Relaxed structures: amorphous Hf55Zr38Pb7 oxide

A learned potential made each cell by melting and quenching, and DFT then relaxed it at 0 K.

A cell of the glass, with its volume free (Hf19O66Pb2Zr13), relaxed in r2SCAN+rVV10:
100
Lattice="10.823 0 0 0 10.823 0 0 0 10.823" pbc="T T T"
Hf 6.25 10.657 0.112
Hf 1.806 6.879 0.279
Zr 5.888 7.216 0.303
O 10.188 3.438 0.525
Hf 3.815 3.086 0.605
O 10.371 7.278 0.571
O 5.385 4.441 0.731
O 3.786 6.99 0.778
O 5.081 9.203 1.011
O 9.776 1.038 1.238
O 1.745 2.915 1.192
O 7.904 7.888 1.176
O 4.764 1.496 1.368
O 1.986 8.609 1.517
O 9.957 9.431 1.774
O 9.082 5.329 1.88
O 1.199 5.882 1.863
O 7.021 0.32 1.953
Hf 0.113 2.316 2.268
O 3.567 3.998 2.449
O 5.853 6.775 2.382
Hf 9.376 7.327 2.517
Zr 3.94 8.235 2.468
O 7 3.499 2.708
Hf 5.397 4.778 2.812
Zr 8.752 0.074 2.952
O 1.316 0.821 3.117
Zr 0.892 9.484 3.063
Zr 5.751 1.504 3.2
Hf 1.931 4.847 3.277
O 9.218 2.087 3.4
O 0.04 3.976 3.475
Hf 8.687 4.131 3.585
O 3.483 6.416 3.671
O 8.244 8.78 3.697
O 5.41 8.946 3.782
O 10.814 7.88 3.921
O 8.463 6.184 3.997
O 2.717 9.301 4.009
O 4.261 0.578 4.245
O 5.096 3.126 4.26
O 10.219 10.366 4.299
Hf 6.745 7.397 4.386
O 7.174 0.737 4.572
O 6.069 5.46 4.643
Zr 2.381 1.053 4.891
O 2.15 2.978 5.009
O 1.577 5.591 5.111
Hf 9.563 8.79 5.449
O 7.909 3.639 5.493
Zr 4.48 9.571 5.501
Zr 3.293 6.576 5.76
O 5.182 7.542 5.812
Hf 5.85 3.901 5.962
O 7.97 7.737 6.03
O 0.992 0.235 6.344
Zr 1.149 4.105 6.468
O 3.007 8.43 6.539
O 3.386 0.262 6.649
Hf 7.097 0.695 6.561
O 10.472 2.71 6.581
O 4.205 4.923 6.62
O 8.876 10.378 6.636
O 0.219 8.296 6.786
O 5.999 9.929 6.786
O 5.538 2.03 6.867
O 10.262 5.24 7.094
Zr 8.805 3.812 7.326
Zr 10.246 0.825 7.513
O 2.087 5.969 7.531
Hf 1.817 9.617 7.641
O 6.831 4.492 7.723
Pb 6.639 7.658 7.838
O 8.345 1.785 7.889
O 2.104 3.428 8.099
Hf 0.19 6.856 8.181
Hf 4.02 1.353 8.389
Hf 3.604 5.008 8.63
O 0.163 10.232 8.802
O 2.972 10.432 9.033
O 9.272 7.375 9.097
O 4.659 3.315 9.226
O 5.485 0.542 9.272
O 10.706 1.97 9.258
O 1.551 7.927 9.294
O 8.687 3.952 9.404
O 5.057 6.144 9.353
O 0.388 5.373 9.736
Hf 6.529 4.142 9.791
O 2.736 1.946 10.015
O 6.811 8.789 10.014
Hf 1.102 3.411 10.079
O 8.303 10.764 10.263
Hf 8.936 1.926 10.396
O 2.691 4.824 10.432
O 7.367 5.841 10.508
O 7.035 2.372 10.627
Zr 8.965 8.803 10.585
Pb 1.562 10.779 10.691
Zr 9.383 5.466 10.78

A cell of the glass, with its volume free (Hf19O66Pb2Zr13), relaxed in r2SCAN+rVV10:
100
Lattice="10.9415 0 0 0 10.9415 0 0 0 10.9415" pbc="T T T"
Hf 9.401 9.593 0.099
O 5.18 10.795 0.061
O 7.327 9.31 0.278
O 0.81 6.227 0.425
O 5.208 7.42 0.434
O 2.389 1.188 0.515
O 4.795 3.233 0.506
Hf 9.69 6.425 0.514
Zr 8.664 3.28 0.58
O 2.491 9.285 0.617
O 7.103 1.833 0.815
O 0.112 10.557 0.852
Zr 0.475 1.572 1.224
O 1.357 3.42 1.254
O 10.276 8.243 1.278
O 8.084 6.788 1.611
Hf 6.6 10.836 1.643
O 9.965 4.776 1.761
O 8.598 10.712 1.924
O 5.455 5.328 1.991
Hf 1.1 9.047 1.992
Zr 6.327 7.342 2.084
O 9.672 2.232 2.236
Hf 5.886 3.095 2.206
Zr 1.184 5.193 2.297
O 7.663 3.844 2.424
O 2.994 4.717 2.749
O 5.999 9.247 2.878
O 5.699 1.189 3.044
O 1.149 7.189 3.005
O 0.833 1.103 3.167
Hf 9.307 3.985 3.595
O 2.377 9.471 3.64
O 10.79 9.769 3.621
Hf 9.574 0.626 3.668
O 3.901 7.402 3.682
Zr 4.384 5.439 3.947
O 5.15 3.428 4.112
O 0.305 4.5 4.101
O 6.27 6.773 4.058
Pb 9.322 8.33 4.473
O 8.807 2.344 4.661
O 8.606 5.404 4.749
O 8.25 10.431 4.651
Hf 1.489 10.921 4.703
Zr 2.077 7.675 4.807
Hf 5.228 8.633 4.755
Hf 5.025 1.592 5.148
O 2.615 5.682 5.288
O 5.418 10.507 5.443
O 10.718 0.646 5.507
O 2.991 1.015 5.596
Zr 7.198 6.181 5.871
O 0.394 7.022 5.929
O 5.164 5.639 5.972
O 6.805 8.308 5.995
Zr 0.736 4.998 6.093
O 3.64 8.37 6.085
O 6.68 1.493 6.264
O 1.287 9.578 6.369
Hf 7.336 10.372 6.503
Hf 8.333 2.63 6.647
O 10.181 3.619 6.729
O 4.394 2.707 6.807
O 9.417 9.124 6.753
O 7.202 4.337 6.901
O 2.119 3.768 7.059
O 8.805 0.736 7.324
Hf 4.042 4.723 7.29
Hf 10.622 10.839 7.433
Hf 2.616 1.776 7.527
O 8.502 6.484 7.527
Hf 2.679 8.718 7.824
O 0.606 1.654 8.066
O 3.14 6.378 8.132
Zr 10.081 7.706 8.055
O 0.182 5.571 8.165
O 6.749 9.869 8.361
O 2.463 10.694 8.414
O 8.447 3.046 8.711
Zr 10.596 3.455 8.786
Zr 7.606 5.045 8.81
O 1.116 7.904 8.829
O 5.249 4.409 8.881
O 4.092 8.954 9.233
O 10.156 9.902 9.167
O 3.56 1.906 9.305
O 6.375 6.666 9.293
Pb 5.949 1.972 9.514
Hf 1.711 5.997 9.539
O 1.49 3.914 9.57
Zr 6.039 8.644 9.735
O 9.205 7.67 9.911
O 9.422 4.882 10.065
Hf 3.278 10.627 10.384
O 10.213 2.3 10.59
O 3.253 5.274 10.723
O 7.055 4.423 10.766
Hf 5.23 5.449 10.788
Zr 2.867 3.156 10.878

A cell of the glass, with its volume free (Hf19O66Pb2Zr13), relaxed in r2SCAN+rVV10:
100
Lattice="10.7989 0 0 0 10.7989 0 0 0 10.7989" pbc="T T T"
O 1.181 3.682 0.002
Hf 8.832 9.634 0.226
O 1.777 6.347 0.33
O 2.164 9.314 0.252
Zr 7.734 3.361 0.428
O 6.874 10.077 0.514
O 10.19 6.247 0.692
O 9.692 0.603 0.756
Hf 2.74 0.431 0.91
O 5.56 2.958 1.122
Hf 0.876 7.972 1.073
O 9.933 3.165 1.446
Zr 6.01 0.877 1.516
Hf 0.722 4.785 1.66
O 7.844 4.964 1.66
O 3.199 2.209 1.902
O 9.631 8.538 1.939
Zr 4.106 4.037 2.151
O 4.265 10.592 2.186
O 7.609 2.177 2.275
Hf 8.866 6.529 2.3
O 1.267 0.653 2.363
O 2.58 5.401 2.521
O 7.236 7.704 2.7
Zr 10.151 1.641 2.916
O 1.578 8.098 2.895
O 1.065 3.337 3.075
O 5.672 4.997 3.066
O 10.482 5.618 3.227
O 6.588 10.543 3.161
O 4.356 7.85 3.513
O 9.379 10.767 3.519
Zr 7.461 3.819 3.582
Zr 8.063 9.317 3.73
Hf 2.438 1.765 3.866
O 3.684 3.356 4.134
Hf 2.67 6.757 4.06
Zr 4.844 9.799 4.058
O 9.263 3.138 4.212
O 8.048 5.876 4.272
Zr 5.962 6.665 4.25
Pb 0.799 9.656 4.597
O 0.607 1.724 4.722
O 3.069 10.759 4.682
Hf 0.203 3.931 4.858
O 6.487 8.628 5.017
O 6.504 3.144 5.087
O 5.457 0.796 5.215
O 1.812 5.178 5.238
O 4.256 5.903 5.195
O 9.233 8.585 5.313
O 1.684 7.717 5.558
Hf 3.552 4.167 6.07
O 8.488 0.573 6.219
O 10.121 5.378 6.17
Hf 8.663 6.821 6.22
O 4.285 9.109 6.204
O 2.973 2.063 6.285
O 6.609 6.356 6.281
Hf 6.876 1.694 6.432
Hf 4.179 0.274 6.672
O 0.614 3.299 6.78
Hf 1.127 6.451 6.989
O 7.846 3.306 7.346
Hf 5.814 8.273 7.303
Hf 9.13 9.834 7.256
O 6.275 10.351 7.297
O 4.966 3.919 7.446
O 7.83 8.243 7.518
O 2.666 5.255 7.63
O 10.217 7.632 7.574
O 0.24 10.331 7.646
Zr 1.602 1.742 7.91
Zr 9.725 3.865 7.907
Hf 6.508 5.005 7.938
O 5.423 1.56 8.111
O 2.771 10.787 8.082
O 8.473 5.718 8.161
O 1.97 7.655 8.461
O 10.465 2.019 8.582
O 5.56 6.636 8.608
O 0.258 5.381 8.788
O 2.884 2.923 8.943
Zr 1.514 9.443 8.995
O 8.369 10.32 9.114
O 5.305 9.057 9.214
Hf 6.299 10.792 9.3
Zr 9.618 6.835 9.459
Zr 2.292 4.981 9.632
Hf 4.839 2.85 9.79
O 6.441 4.199 9.783
O 9.207 3.617 9.895
O 1.447 0.908 10.127
O 10.549 8.697 10.137
O 6.913 1.655 10.378
O 8.079 7.65 10.523
O 4.502 0.886 10.581
Hf 10.637 2.13 10.572
Pb 5.716 7.428 10.749
O 3.896 4.499 10.78

A cell of the glass, with its volume free (Hf19O66Pb2Zr13), relaxed in r2SCAN+rVV10:
100
Lattice="10.901 0 0 0 10.901 0 0 0 10.901" pbc="T T T"
O 5.786 4.715 0.238
O 8.769 10.48 0.44
Zr 5.487 9.639 0.5
O 2.868 3.937 0.661
Hf 0.709 3.491 0.758
Hf 7.982 3.992 0.828
Hf 2.843 0.836 0.882
O 0.701 5.575 0.927
O 1.418 10.225 0.874
O 7.929 1.943 0.968
O 4.553 7.794 0.985
Zr 10.502 9.517 1.102
Hf 4.705 3.458 1.389
O 7.856 6.039 1.439
Hf 2.624 8.544 1.395
O 9.769 3.664 1.811
O 6.273 10.886 1.805
O 1.457 1.897 1.974
O 0.716 8.133 2.129
O 3.776 10.114 2.095
O 3.991 1.715 2.385
O 6.566 3.535 2.36
Zr 8.303 0.577 2.505
O 2.962 7.055 2.764
O 9.98 10.425 2.784
Hf 0.993 6.267 2.945
O 1.182 4.206 3.088
O 4.132 4.166 3.238
O 7.897 8.407 3.174
O 9.981 5.877 3.364
Hf 8.091 6.434 3.434
Zr 4.998 0.213 3.584
Zr 2.585 2.728 3.629
O 9.025 1.96 3.829
Hf 10.05 3.75 3.894
O 6.013 6.111 3.958
Hf 4.446 7.307 4.044
O 7.13 0.086 4.161
O 5.27 9.103 4.198
Zr 6.081 3.989 4.299
O 8.076 4.453 4.317
O 5.499 2.005 4.485
O 3.31 0.728 4.782
O 0.749 2.318 4.757
O 1.258 6.884 4.772
Pb 0.925 10.706 4.92
Zr 7.316 9.089 4.975
O 8.236 7.179 5.46
O 3.126 3.255 5.554
O 10.73 4.684 5.687
O 3.722 7.289 5.793
Pb 8.09 1.45 5.975
O 8.612 10.086 6.17
Zr 4.458 1.892 6.359
O 6.032 3.334 6.366
Hf 1.24 3.376 6.44
Hf 0.565 6.489 6.524
O 10.834 8.373 6.645
O 5.777 0.325 6.711
O 6.318 8.462 6.772
O 0.203 0.266 6.937
O 2.129 5.134 7.02
O 5.609 5.792 7.048
Zr 7.475 6.759 7.251
O 10.479 2.796 7.546
O 8.018 4.716 7.465
Hf 3.676 6.381 7.517
Zr 9.818 9.591 7.712
O 3.439 10.095 7.683
O 2.107 2.201 7.898
Hf 5.366 9.759 7.956
O 1.835 7.31 8.165
O 4.665 2.688 8.293
Hf 6.119 4.15 8.256
O 10.386 5.882 8.289
O 8.502 8.062 8.519
O 9.17 0.547 8.673
Hf 9.464 4.065 8.71
Hf 0.337 1.308 8.778
O 4.471 7.842 8.865
Zr 2.342 9.149 9.036
O 4.17 5.103 9.15
O 0.549 10.081 9.217
O 6.85 6.073 9.282
O 7.565 3.119 9.516
Hf 3.074 3.191 9.523
O 6.279 10.599 9.631
O 1.217 4.33 9.658
Hf 0.695 6.301 9.979
Zr 7.9 0.975 10.101
O 10.177 2.562 10.171
O 1.725 1.749 10.318
O 9.208 5.146 10.427
Hf 5.207 6.546 10.408
Zr 8.364 7.06 10.455
O 3.624 10.011 10.493
O 2.143 7.65 10.572
O 10.206 7.805 10.704
O 4.308 2.012 10.798
O 6.68 8.108 10.796
